Relaxed structures: F-43m ZnS(110) on F-43m AgI(110)

3 cells of ZnS(110) on 2 of AgI(110), with [1-1-2] along [001]; the film is strained by −1.0% and −1.0% in the plane and +0.9% along its normal. The learned potential PET-MAD placed the film on the substrate, for up to three pairs of terminations. DFT then relaxed up to 6 Å on each side of the interface, with the rest of the substrate held and the rest of the film rigid, and the same atoms of each slab alone.

The interface (16 Ag, 16 I, 30 S and 30 Zn atoms), relaxed in r2SCAN+rVV10:
92
Lattice="0 6.5123 0 -9.2098 0 0 0 0 50.4" pbc="T T F"
I -5 1.716 7.324
I -0.395 1.716 7.324
Ag -7.34 2.559 8.655
Ag -2.735 2.559 8.655
Ag -8.937 0.201 9.551
Ag -4.332 0.201 9.551
I -6.726 5.031 9.832
I -2.121 5.031 9.832
I -4.605 1.628 12.03
I 0 1.628 12.03
Ag -6.907 3.256 12.03
Ag -2.302 3.256 12.03
Ag -4.605 0 14.333
Ag 0 0 14.333
I -6.907 4.884 14.333
I -2.302 4.884 14.333
I -4.605 1.628 16.635
I 0 1.628 16.635
Ag -6.907 3.256 16.635
Ag -2.302 3.256 16.635
Ag -4.605 0 18.938
Ag 0 0 18.938
I -6.907 4.884 18.938
I -2.302 4.884 18.938
Ag -2.43 3.046 20.991
I -9.16 1.763 21.095
I -4.686 1.522 21.388
Ag -6.853 3.42 21.513
I -7.288 5.657 23.144
Ag -4.303 5.904 23.254
Ag -0.785 0.418 23.401
I -1.957 4.295 23.506
S -7.905 2.911 25.568
S -1.802 0.985 25.651
S -4.821 5.215 25.745
Zn -7.107 5.012 25.815
Zn -0.92 3.091 25.861
Zn -3.961 0.703 26.205
Zn -7.256 2.01 27.551
S -7.93 6.301 27.566
Zn -1.014 6.412 27.57
S -4.914 2.059 27.7
Zn -4.068 4.206 27.664
S -1.775 4.227 27.652
S -1.792 0.934 29.517
S -7.933 3.077 29.523
Zn -7.207 5.276 29.524
Zn -4.105 0.941 29.576
Zn -1.025 3.121 29.554
S -4.883 5.281 29.553
Zn -7.189 2.031 31.451
S -4.875 2.016 31.451
Zn -4.119 4.202 31.451
S -1.805 4.187 31.451
S -7.945 6.358 31.451
Zn -1.049 6.373 31.451
Zn -4.119 0.946 33.366
S -1.805 0.931 33.367
S -7.945 3.102 33.367
Zn -1.049 3.117 33.366
Zn -7.189 5.287 33.366
S -4.875 5.272 33.367
Zn -7.189 2.031 35.282
S -4.875 2.016 35.282
Zn -4.119 4.202 35.282
S -1.805 4.187 35.282
S -7.945 6.358 35.282
Zn -1.049 6.373 35.282
Zn -4.119 0.946 37.198
S -1.805 0.931 37.198
S -7.945 3.102 37.198
Zn -1.049 3.117 37.198
Zn -7.189 5.287 37.198
S -4.875 5.272 37.198
Zn -7.181 2.021 39.082
S -4.863 2 39.135
Zn -4.111 4.192 39.082
S -1.793 4.171 39.135
S -7.933 6.341 39.135
Zn -1.041 6.363 39.082
S -1.807 0.93 40.999
S -7.946 3.101 40.999
S -4.877 5.271 40.999
Zn -4.124 0.951 41.111
Zn -1.054 3.122 41.111
Zn -7.194 5.292 41.111
Zn -6.97 1.717 42.501
Zn -3.9 3.887 42.501
Zn -0.83 6.058 42.501
S -4.818 1.931 43.075
S -1.748 4.102 43.075
S -7.888 6.273 43.075

The strained slab of F-43m ZnS(110) alone (30 S and 30 Zn atoms), relaxed in r2SCAN+rVV10:
60
Lattice="0 6.5123 0 -9.2098 0 0 0 0 30.72" pbc="T T F"
S -1.746 0.849 6.609
S -7.884 3.019 6.609
S -4.816 5.189 6.609
Zn -3.895 0.632 7.184
Zn -0.825 2.804 7.183
Zn -6.966 4.973 7.183
Zn -7.189 2.038 8.575
Zn -4.119 4.209 8.576
Zn -1.05 6.379 8.575
S -4.873 2.017 8.687
S -1.803 4.187 8.688
S -7.943 6.358 8.687
Zn -4.109 0.934 10.601
S -1.793 0.914 10.553
S -7.934 3.085 10.553
Zn -1.039 3.104 10.601
Zn -7.178 5.275 10.601
S -4.863 5.256 10.554
Zn -7.189 2.031 12.487
S -4.875 2.016 12.487
Zn -4.119 4.202 12.487
S -1.805 4.187 12.487
S -7.945 6.358 12.487
Zn -1.049 6.373 12.487
Zn -4.119 0.946 14.402
S -1.805 0.931 14.403
S -7.945 3.102 14.403
Zn -1.049 3.117 14.402
Zn -7.189 5.287 14.402
S -4.875 5.272 14.403
Zn -7.189 2.031 16.318
S -4.875 2.016 16.318
Zn -4.119 4.202 16.318
S -1.805 4.187 16.318
S -7.945 6.358 16.318
Zn -1.049 6.373 16.318
Zn -4.119 0.946 18.234
S -1.805 0.931 18.234
S -7.945 3.102 18.234
Zn -1.049 3.117 18.234
Zn -7.189 5.287 18.234
S -4.875 5.272 18.234
Zn -7.181 2.021 20.118
Zn -4.111 4.192 20.118
Zn -1.041 6.363 20.118
S -4.863 2 20.171
S -1.793 4.171 20.171
S -7.933 6.341 20.171
S -1.807 0.93 22.035
S -7.946 3.101 22.035
S -4.877 5.271 22.035
Zn -4.124 0.951 22.147
Zn -1.054 3.122 22.147
Zn -7.194 5.292 22.147
Zn -6.97 1.717 23.536
Zn -3.9 3.887 23.536
Zn -0.83 6.058 23.536
S -4.818 1.931 24.111
S -1.748 4.102 24.111
S -7.888 6.273 24.111
